Relaxed structures from a DFT study of Sn on Al's site at the intrinsic stacking fault on (111) in Al (Fm-3m)

They can include metastable forms, forms that only their symmetry keeps from distorting, and reference structures, such as a clean host or a free molecule. Many lattices were held, and may come from another functional. Learned potentials proposed many of the starting structures, and made any amorphous part.

A periodic cell with the fault and a point defect at one site (131 Al and 1 Sn atoms), relaxed in r2SCAN:
132
Lattice="8.4618 -4.8854 0 0 9.7708 0 0 0 25.3872" pbc="T T T"
Al 5.64 -3.257 2.27
Al 1.41 -0.815 2.269
Al 4.231 -0.814 2.269
Al 7.051 -0.814 2.27
Al 0 1.629 2.269
Al 2.821 1.629 2.269
Al 5.642 1.629 2.27
Al 1.41 4.071 2.269
Al 4.232 4.072 2.27
Al 7.052 4.071 2.269
Al 0 6.513 2.27
Al 2.821 6.513 2.27
Al 7.05 -4.07 4.565
Al 5.637 -1.626 4.565
Al 8.46 -1.627 4.565
Al 1.41 0.814 4.564
Al 4.233 0.815 4.565
Al 7.051 0.814 4.57
Al 2.823 3.258 4.565
Al 5.646 3.26 4.565
Al 1.41 5.694 4.565
Al 4.231 5.7 4.57
Al 0 8.14 4.565
Al 2.82 8.14 4.565
Al 7.036 -2.434 6.858
Al 2.822 -0.001 6.859
Al 5.637 0.004 6.877
Al 8.461 -0.006 6.877
Al 1.41 2.444 6.859
Al 7.057 2.445 6.877
Al 4.246 2.451 6.858
Al 2.822 4.88 6.877
Al 5.646 4.889 6.877
Al 8.46 4.885 6.859
Al 1.41 7.311 6.858
Al 4.225 7.33 6.877
Al 8.42 -3.233 9.111
Al 2.862 1.652 9.111
Al 1.41 8.909 9.111
Al 5.627 -3.246 9.174
Al 4.219 -0.807 9.184
Al 7.035 -0.808 9.174
Al 5.655 1.639 9.174
Al 1.41 4.058 9.184
Al 4.247 4.078 9.174
Al 7.063 4.078 9.184
Al 0.002 6.496 9.174
Al 2.818 6.496 9.174
Al 5.636 -1.625 11.507
Al 8.418 -1.569 11.506
Sn 1.41 0.814 11.49
Al 4.304 0.823 11.506
Al 7.051 0.814 11.505
Al 8.432 3.189 11.506
Al 2.865 3.316 11.506
Al 5.646 3.26 11.507
Al 1.41 5.694 11.507
Al 4.231 5.7 11.505
Al 6.978 5.708 11.506
Al 2.85 8.075 11.506
Al 4.218 -0.807 13.84
Al 1.41 4.056 13.84
Al 7.064 4.079 13.84
Al 5.629 -3.248 13.851
Al 8.428 -3.237 13.907
Al 7.038 -0.808 13.851
Al 2.855 1.648 13.907
Al 5.653 1.637 13.851
Al 4.245 4.077 13.851
Al 0.002 6.499 13.851
Al 2.819 6.499 13.851
Al 1.41 8.917 13.907
Al 5.639 -1.627 16.164
Al 8.46 -1.62 16.177
Al 1.41 0.814 16.171
Al 4.24 0.811 16.177
Al 7.051 0.814 16.166
Al 2.823 3.266 16.177
Al 5.643 3.258 16.164
Al 8.455 3.251 16.177
Al 1.41 5.697 16.164
Al 4.231 5.7 16.166
Al 7.043 5.697 16.177
Al 2.827 8.136 16.177
Al 4.232 -2.444 18.464
Al 7.05 -2.442 18.463
Al 0 0 18.465
Al 2.82 0 18.465
Al 5.643 -0.001 18.464
Al 1.41 2.442 18.465
Al 4.232 2.444 18.463
Al 7.05 2.442 18.464
Al 0 4.887 18.464
Al 2.821 4.887 18.464
Al 5.64 4.885 18.464
Al 1.41 7.326 18.463
Al 5.641 -3.257 20.766
Al 1.41 -0.814 20.766
Al 4.231 -0.815 20.765
Al 7.052 -0.814 20.766
Al 0 1.628 20.766
Al 2.821 1.628 20.766
Al 5.642 1.628 20.766
Al 1.41 4.072 20.765
Al 4.231 4.072 20.766
Al 7.051 4.071 20.765
Al -0.001 6.514 20.766
Al 2.821 6.514 20.766
Al 7.051 -4.071 23.062
Al 2.821 -1.628 23.062
Al 5.641 -1.628 23.062
Al 1.41 0.814 23.06
Al 4.231 0.814 23.062
Al 7.051 0.814 23.062
Al 0 3.257 23.062
Al 2.821 3.257 23.062
Al 5.641 3.257 23.062
Al 1.41 5.699 23.062
Al 4.231 5.7 23.062
Al 0 8.142 23.062
Al 4.231 -2.443 25.359
Al 7.051 -2.442 25.359
Al 0 0 25.358
Al 2.821 0 25.358
Al 5.641 0 25.359
Al 1.41 2.443 25.358
Al 4.231 2.443 25.359
Al 7.052 2.442 25.359
Al 0 4.886 25.359
Al 2.821 4.886 25.359
Al 5.641 4.886 25.359
Al 1.41 7.328 25.359

A periodic cell with the fault and a point defect at one site (131 Al and 1 Sn atoms), relaxed in r2SCAN:
132
Lattice="8.4618 -4.8854 0 0 9.7708 0 0 0 25.3872" pbc="T T T"
Al 5.641 -3.257 2.267
Al 8.46 -3.256 2.262
Al 4.231 -0.816 2.262
Al 7.047 -0.811 2.262
Al 2.821 1.628 2.262
Al 5.643 1.629 2.262
Al 1.409 4.072 2.262
Al 4.233 4.072 2.262
Al 7.056 4.074 2.262
Al 0 6.514 2.267
Al 2.821 6.508 2.262
Al 1.41 8.955 2.262
Al 7.056 -4.068 4.57
Al 5.636 -1.626 4.57
Al 8.448 -1.62 4.551
Al 1.409 0.813 4.552
Al 4.232 0.813 4.552
Al 7.047 0.818 4.57
Al 2.821 3.258 4.552
Al 5.655 3.265 4.551
Al 1.409 5.694 4.57
Al 4.232 5.694 4.57
Al 0.005 8.144 4.57
Al 2.821 8.126 4.551
Al 2.821 -0.048 6.812
Al 1.369 2.466 6.812
Al 4.272 2.466 6.812
Al 7.039 -2.433 6.878
Al 0.01 0.006 6.887
Al 5.631 0.006 6.887
Al 8.447 0.006 6.878
Al 7.064 2.453 6.878
Al 2.821 4.873 6.887
Al 5.656 4.892 6.878
Al 1.412 7.312 6.878
Al 4.229 7.312 6.878
Al 5.641 -3.257 9.191
Al 8.388 -3.256 9.193
Al 4.267 -0.878 9.193
Al 7.051 -0.814 9.194
Sn 2.821 1.628 9.18
Al 5.715 1.63 9.193
Al 1.373 4.134 9.193
Al 4.269 4.134 9.193
Al 7.052 4.072 9.194
Al 0 6.514 9.191
Al 2.821 6.513 9.194
Al 1.374 8.892 9.193
Al 2.821 -1.615 11.514
Al 5.654 -1.635 11.523
Al 7.063 0.806 11.523
Al 0.011 3.25 11.514
Al 5.63 3.25 11.514
Al 8.449 3.251 11.523
Al 1.411 5.714 11.523
Al 4.23 5.714 11.523
Al 7.04 5.692 11.523
Al 1.376 0.794 11.585
Al 4.265 0.794 11.585
Al 2.821 3.297 11.585
Al 5.641 -3.257 13.849
Al 7.055 -0.816 13.847
Al 7.048 4.069 13.847
Al 0 6.514 13.849
Al 2.821 6.518 13.847
Al 8.453 -3.254 13.862
Al 4.232 -0.823 13.862
Al 2.821 1.628 13.857
Al 5.65 1.632 13.862
Al 1.403 4.077 13.862
Al 4.238 4.077 13.862
Al 1.409 8.948 13.862
Al 5.643 -1.629 16.161
Al 8.46 -1.628 16.164
Al 1.41 0.814 16.165
Al 4.231 0.814 16.165
Al 7.053 0.813 16.161
Al 2.821 3.257 16.165
Al 5.643 3.258 16.164
Al 8.46 3.256 16.161
Al 1.41 5.701 16.161
Al 4.231 5.701 16.161
Al 7.05 5.699 16.161
Al 2.821 8.14 16.164
Al 4.232 -2.443 18.456
Al 7.051 -2.443 18.456
Al 0 0 18.455
Al 2.821 0 18.457
Al 5.642 0 18.455
Al 1.41 2.443 18.457
Al 4.231 2.443 18.457
Al 7.052 2.442 18.456
Al 0 4.886 18.456
Al 2.821 4.886 18.455
Al 5.641 4.886 18.456
Al 1.409 7.328 18.456
Al 5.641 -3.257 20.758
Al 1.41 -0.814 20.757
Al 4.231 -0.814 20.757
Al 7.051 -0.814 20.758
Al 0 1.628 20.757
Al 2.821 1.628 20.756
Al 5.641 1.628 20.757
Al 1.411 4.071 20.757
Al 4.231 4.071 20.757
Al 7.052 4.071 20.758
Al 0 6.514 20.758
Al 2.821 6.514 20.758
Al 7.051 -4.071 23.054
Al 2.821 -1.629 23.053
Al 5.641 -1.629 23.054
Al 1.41 0.814 23.052
Al 4.231 0.814 23.052
Al 7.052 0.814 23.054
Al -0.001 3.257 23.053
Al 2.821 3.257 23.052
Al 5.642 3.257 23.053
Al 1.41 5.7 23.054
Al 4.231 5.7 23.054
Al 0 8.142 23.054
Al 4.231 -2.443 25.352
Al 7.051 -2.443 25.352
Al 0 0 25.351
Al 2.821 -0.001 25.351
Al 5.641 0 25.351
Al 1.41 2.443 25.351
Al 4.232 2.443 25.351
Al 7.052 2.443 25.352
Al 0 4.886 25.352
Al 2.821 4.886 25.351
Al 5.642 4.886 25.352
Al 1.41 7.327 25.352

A periodic cell with the fault and a point defect at one site (131 Al and 1 Sn atoms), relaxed in r2SCAN:
132
Lattice="8.4618 -4.8854 0 0 9.7708 0 0 0 25.3872" pbc="T T T"
Al 5.628 -3.249 2.249
Al 1.411 -0.815 2.249
Al 0 1.63 2.249
Al 2.834 1.636 2.249
Al 7.05 4.071 2.249
Al 0 6.499 2.249
Al 4.226 -0.811 2.267
Al 7.051 -0.82 2.267
Al 5.646 1.631 2.267
Al 1.411 4.066 2.267
Al 4.235 4.075 2.267
Al 2.815 6.516 2.267
Al 7.012 -4.048 4.507
Al 1.45 0.837 4.507
Al 0 8.097 4.507
Al 2.811 -1.623 4.579
Al 5.627 -1.623 4.57
Al 4.243 0.824 4.57
Al 7.054 0.799 4.57
Al 0 3.245 4.579
Al 2.835 3.263 4.57
Al 5.651 3.263 4.579
Al 1.408 5.684 4.57
Al 4.219 5.709 4.57
Al 4.231 -2.443 6.893
Al 7.015 -2.379 6.894
Sn 0 0 6.897
Al 2.893 0 6.894
Al 5.641 0 6.892
Al 4.231 2.443 6.893
Al 7.015 2.38 6.894
Al 1.447 2.506 6.894
Al 0 4.886 6.893
Al 2.821 4.885 6.892
Al 5.568 4.885 6.894
Al 1.447 7.265 6.894
Al 5.652 -3.263 9.199
Al 4.245 -0.824 9.208
Al 7.053 -0.797 9.208
Al 2.81 1.622 9.199
Al 5.626 1.621 9.208
Al 1.409 4.088 9.208
Al 4.217 4.061 9.208
Al 0 6.526 9.199
Al 2.836 6.507 9.208
Al 1.452 -0.838 9.275
Al 0 1.677 9.275
Al 7.01 4.047 9.275
Al 7.05 -4.07 11.54
Al 2.835 -1.637 11.539
Al 5.646 -1.63 11.519
Al 1.412 0.815 11.54
Al 4.227 0.811 11.519
Al 7.051 0.819 11.519
Al 5.627 3.249 11.539
Al 0 3.273 11.539
Al 2.816 3.255 11.519
Al 1.411 5.705 11.519
Al 4.235 5.697 11.519
Al 0 8.14 11.54
Al 5.639 -3.256 13.847
Al 4.233 -0.813 13.846
Al 7.049 -0.812 13.846
Al 2.823 1.63 13.847
Al 5.641 1.626 13.846
Al 1.412 4.073 13.846
Al 4.228 4.072 13.846
Al 0 6.511 13.847
Al 2.821 6.511 13.846
Al 1.412 -0.815 13.853
Al 0 1.63 13.853
Al 7.05 4.07 13.853
Al 7.051 -4.071 16.157
Al 2.821 -1.629 16.154
Al 5.641 -1.628 16.154
Al 1.411 0.815 16.157
Al 4.231 0.814 16.154
Al 7.051 0.814 16.154
Al 0 3.258 16.154
Al 2.82 3.258 16.154
Al 5.64 3.256 16.154
Al 1.411 5.699 16.154
Al 4.23 5.699 16.154
Al 0 8.141 16.157
Al 4.231 -2.443 18.449
Al 7.052 -2.443 18.448
Al 0 0 18.447
Al 2.821 0 18.448
Al 5.641 0 18.449
Al 1.41 2.443 18.448
Al 4.231 2.443 18.449
Al 7.051 2.443 18.448
Al 0 4.885 18.449
Al 2.821 4.885 18.449
Al 5.641 4.885 18.448
Al 1.411 7.328 18.448
Al 5.641 -3.257 20.749
Al 1.41 -0.814 20.749
Al 0 1.629 20.749
Al 2.821 1.629 20.749
Al 7.051 4.071 20.749
Al 0 6.513 20.749
Al 4.231 -0.814 20.75
Al 7.051 -0.814 20.75
Al 5.641 1.628 20.75
Al 1.41 4.071 20.75
Al 4.231 4.071 20.75
Al 2.821 6.514 20.75
Al 7.051 -4.071 23.047
Al 2.821 -1.629 23.046
Al 5.641 -1.628 23.047
Al 1.411 0.815 23.047
Al 4.232 0.814 23.047
Al 7.051 0.813 23.047
Al 0 3.257 23.046
Al 2.821 3.258 23.047
Al 5.641 3.257 23.046
Al 1.411 5.699 23.047
Al 4.23 5.7 23.047
Al 0 8.142 23.047
Al 4.226 -2.44 25.344
Al 7.05 -2.442 25.345
Al 0 0 25.345
Al 2.822 0.001 25.345
Al 1.412 2.444 25.345
Al 4.235 2.445 25.344
Al 7.051 2.441 25.345
Al 0 4.88 25.344
Al 5.639 4.886 25.345
Al 1.411 7.326 25.345
Al 5.641 0 25.35
Al 2.821 4.885 25.35

A periodic cell with the fault and a point defect at one site (131 Al and 1 Sn atoms), relaxed in r2SCAN:
132
Lattice="8.4618 -4.8854 0 0 9.7708 0 0 0 25.3872" pbc="T T T"
Al 5.641 -3.257 2.28
Al 8.388 -3.257 2.28
Al 4.268 -0.878 2.28
Al 7.052 -0.814 2.28
Sn 2.821 1.628 2.281
Al 5.715 1.628 2.28
Al 1.374 4.135 2.28
Al 4.268 4.135 2.28
Al 7.051 4.071 2.28
Al 0 6.514 2.28
Al 2.821 6.514 2.28
Al 1.373 8.893 2.28
Al 2.821 -1.617 4.591
Al 5.656 -1.635 4.599
Al 7.064 0.805 4.599
Al 0.01 3.251 4.591
Al 5.631 3.251 4.591
Al 8.447 3.251 4.599
Al 1.412 5.715 4.599
Al 4.229 5.715 4.599
Al 7.039 5.69 4.599
Al 1.371 0.791 4.664
Al 4.271 0.791 4.664
Al 2.821 3.303 4.664
Al 4.232 -2.438 6.907
Al 7.055 -2.446 6.907
Al 2.821 -0.002 6.925
Al 5.654 -0.007 6.925
Al 1.409 2.443 6.925
Al 4.232 2.443 6.925
Al 7.048 2.44 6.907
Al 0.005 4.884 6.907
Al 2.821 4.9 6.925
Al 5.637 4.884 6.907
Al 8.449 4.878 6.925
Al 1.41 7.333 6.907
Al 5.641 -3.257 9.206
Al 8.46 -3.257 9.211
Al 4.232 -0.816 9.211
Al 7.056 -0.817 9.211
Al 2.821 1.628 9.212
Al 5.643 1.628 9.211
Al 1.41 4.073 9.211
Al 4.231 4.073 9.211
Al 7.047 4.069 9.211
Al 0 6.514 9.206
Al 2.821 6.519 9.211
Al 1.409 8.955 9.211
Al 7.05 -4.071 11.517
Al 2.821 -1.629 11.518
Al 5.642 -1.629 11.517
Al 1.41 0.814 11.517
Al 4.231 0.814 11.517
Al 7.053 0.814 11.517
Al 0 3.257 11.518
Al 2.821 3.257 11.517
Al 5.641 3.257 11.518
Al 1.41 5.701 11.517
Al 4.231 5.701 11.517
Al -0.001 8.141 11.517
Al 5.641 -3.257 13.836
Al 1.41 -0.814 13.835
Al 4.231 -0.814 13.835
Al 7.051 -0.814 13.836
Al 0 1.628 13.835
Al 2.821 1.628 13.833
Al 5.641 1.628 13.835
Al 1.411 4.071 13.835
Al 4.231 4.071 13.835
Al 7.051 4.071 13.836
Al 0 6.514 13.836
Al 2.821 6.514 13.836
Al 7.051 -4.071 16.142
Al 2.821 -1.629 16.141
Al 5.641 -1.629 16.142
Al 1.41 0.814 16.14
Al 4.231 0.814 16.14
Al 7.052 0.814 16.142
Al 0 3.257 16.141
Al 2.821 3.257 16.14
Al 5.641 3.257 16.141
Al 1.41 5.7 16.142
Al 4.231 5.7 16.142
Al 0 8.142 16.142
Al 4.231 -2.443 18.435
Al 7.051 -2.443 18.435
Al 0 0 18.435
Al 2.821 -0.001 18.434
Al 5.641 0 18.435
Al 1.41 2.443 18.434
Al 4.231 2.443 18.434
Al 7.052 2.443 18.435
Al 0 4.886 18.435
Al 2.821 4.886 18.435
Al 5.641 4.886 18.435
Al 1.41 7.327 18.435
Al 5.641 -3.257 20.741
Al 8.46 -3.256 20.736
Al 4.231 -0.816 20.736
Al 7.047 -0.812 20.735
Al 2.821 1.628 20.736
Al 5.643 1.629 20.736
Al 1.409 4.072 20.736
Al 4.232 4.072 20.736
Al 7.056 4.074 20.735
Al 0 6.514 20.741
Al 2.821 6.509 20.735
Al 1.41 8.955 20.736
Al 7.056 -4.068 23.043
Al 5.636 -1.626 23.043
Al 8.449 -1.621 23.025
Al 1.409 0.814 23.025
Al 4.232 0.814 23.025
Al 7.047 0.817 23.043
Al 2.821 3.258 23.025
Al 5.654 3.264 23.025
Al 1.41 5.694 23.043
Al 4.231 5.694 23.043
Al 0.005 8.145 23.043
Al 2.821 8.127 23.025
Al 7.039 -2.433 25.347
Al 2.821 -0.045 25.284
Al 8.447 0.006 25.347
Al 1.371 2.465 25.284
Al 4.27 2.465 25.284
Al 7.064 2.452 25.347
Al 5.656 4.892 25.347
Al 1.412 7.312 25.347
Al 4.229 7.312 25.347
Al 0.01 0.006 25.356
Al 5.631 0.006 25.356
Al 2.821 4.873 25.356

A periodic cell with the fault and a point defect at one site (131 Al and 1 Sn atoms), relaxed in r2SCAN:
132
Lattice="8.4618 -4.8854 0 0 9.7708 0 0 0 25.3872" pbc="T T T"
Al 5.651 -3.263 2.287
Al 4.243 -0.824 2.296
Al 7.053 -0.799 2.296
Al 2.81 1.623 2.287
Al 5.627 1.622 2.296
Al 1.409 4.087 2.296
Al 4.218 4.062 2.296
Al 0 6.526 2.287
Al 2.835 6.508 2.296
Al 1.449 -0.837 2.359
Al 0 1.673 2.359
Al 7.013 4.049 2.359
Al 7.05 -4.071 4.616
Al 2.834 -1.636 4.616
Al 5.646 -1.631 4.599
Al 1.411 0.815 4.616
Al 4.227 0.811 4.599
Al 7.051 0.819 4.599
Al 5.628 3.249 4.616
Al 0 3.272 4.616
Al 2.816 3.255 4.599
Al 1.411 5.705 4.599
Al 4.235 5.696 4.599
Al 0 8.141 4.616
Al 4.235 -2.445 6.911
Al 7.051 -2.441 6.911
Al 0 0 6.912
Al 2.822 -0.001 6.911
Al 5.641 0 6.906
Al 1.411 2.444 6.911
Al 4.226 2.44 6.911
Al 7.05 2.442 6.911
Al 0 4.891 6.911
Al 2.821 4.885 6.906
Al 5.64 4.885 6.911
Al 1.412 7.327 6.911
Al 5.641 -3.257 9.204
Al 1.411 -0.815 9.204
Al 4.232 -0.814 9.203
Al 7.051 -0.813 9.203
Al 0 1.629 9.204
Al 2.821 1.628 9.204
Al 5.641 1.628 9.203
Al 1.411 4.072 9.203
Al 4.23 4.071 9.203
Al 7.051 4.071 9.204
Al 0 6.514 9.204
Al 2.821 6.513 9.203
Al 7.051 -4.071 11.511
Al 2.821 -1.629 11.51
Al 5.641 -1.628 11.51
Al 1.41 0.814 11.511
Al 4.231 0.815 11.51
Al 7.052 0.814 11.51
Al 0 3.257 11.51
Al 2.821 3.257 11.51
Al 5.641 3.257 11.51
Al 1.41 5.699 11.51
Al 4.231 5.7 11.51
Al 0 8.142 11.511
Al 5.641 -3.257 13.827
Al 1.41 -0.814 13.827
Al 4.231 -0.815 13.828
Al 7.052 -0.814 13.828
Al 0 1.629 13.827
Al 2.821 1.629 13.827
Al 5.641 1.628 13.828
Al 1.41 4.072 13.828
Al 4.231 4.071 13.828
Al 7.051 4.071 13.827
Al 0 6.514 13.827
Al 2.821 6.514 13.828
Al 7.051 -4.071 16.134
Al 2.821 -1.628 16.134
Al 5.641 -1.628 16.135
Al 1.411 0.815 16.134
Al 4.232 0.814 16.135
Al 7.051 0.813 16.135
Al 0 3.257 16.134
Al 2.821 3.258 16.135
Al 5.641 3.257 16.134
Al 1.411 5.699 16.135
Al 4.23 5.7 16.135
Al 0 8.142 16.134
Al 4.226 -2.44 18.427
Al 7.05 -2.442 18.427
Al 0 0 18.426
Al 2.822 0.001 18.427
Al 5.641 0 18.432
Al 1.412 2.444 18.427
Al 4.235 2.445 18.427
Al 7.051 2.441 18.427
Al 0 4.88 18.427
Al 2.821 4.885 18.432
Al 5.64 4.886 18.427
Al 1.411 7.326 18.427
Al 5.628 -3.249 20.722
Al 1.411 -0.815 20.722
Al 4.227 -0.811 20.739
Al 7.051 -0.819 20.739
Al 0 1.63 20.722
Al 2.834 1.636 20.722
Al 5.646 1.631 20.739
Al 1.411 4.066 20.739
Al 4.235 4.074 20.739
Al 7.05 4.071 20.722
Al 0 6.499 20.722
Al 2.816 6.516 20.739
Al 7.013 -4.049 22.979
Al 5.627 -1.622 23.042
Al 1.449 0.837 22.979
Al 4.243 0.824 23.042
Al 7.053 0.799 23.042
Al 2.835 3.263 23.042
Al 1.409 5.684 23.042
Al 4.218 5.709 23.042
Al 0 8.097 22.979
Al 2.81 -1.623 23.051
Al 0 3.245 23.051
Al 5.651 3.263 23.051
Al 4.231 -2.443 25.363
Al 7.015 -2.379 25.363
Sn 0 0 25.363
Al 2.894 0 25.363
Al 5.641 0 25.363
Al 4.231 2.443 25.363
Al 7.015 2.379 25.363
Al 1.447 2.506 25.363
Al 0 4.885 25.363
Al 2.821 4.885 25.363
Al 5.568 4.885 25.363
Al 1.447 7.264 25.363
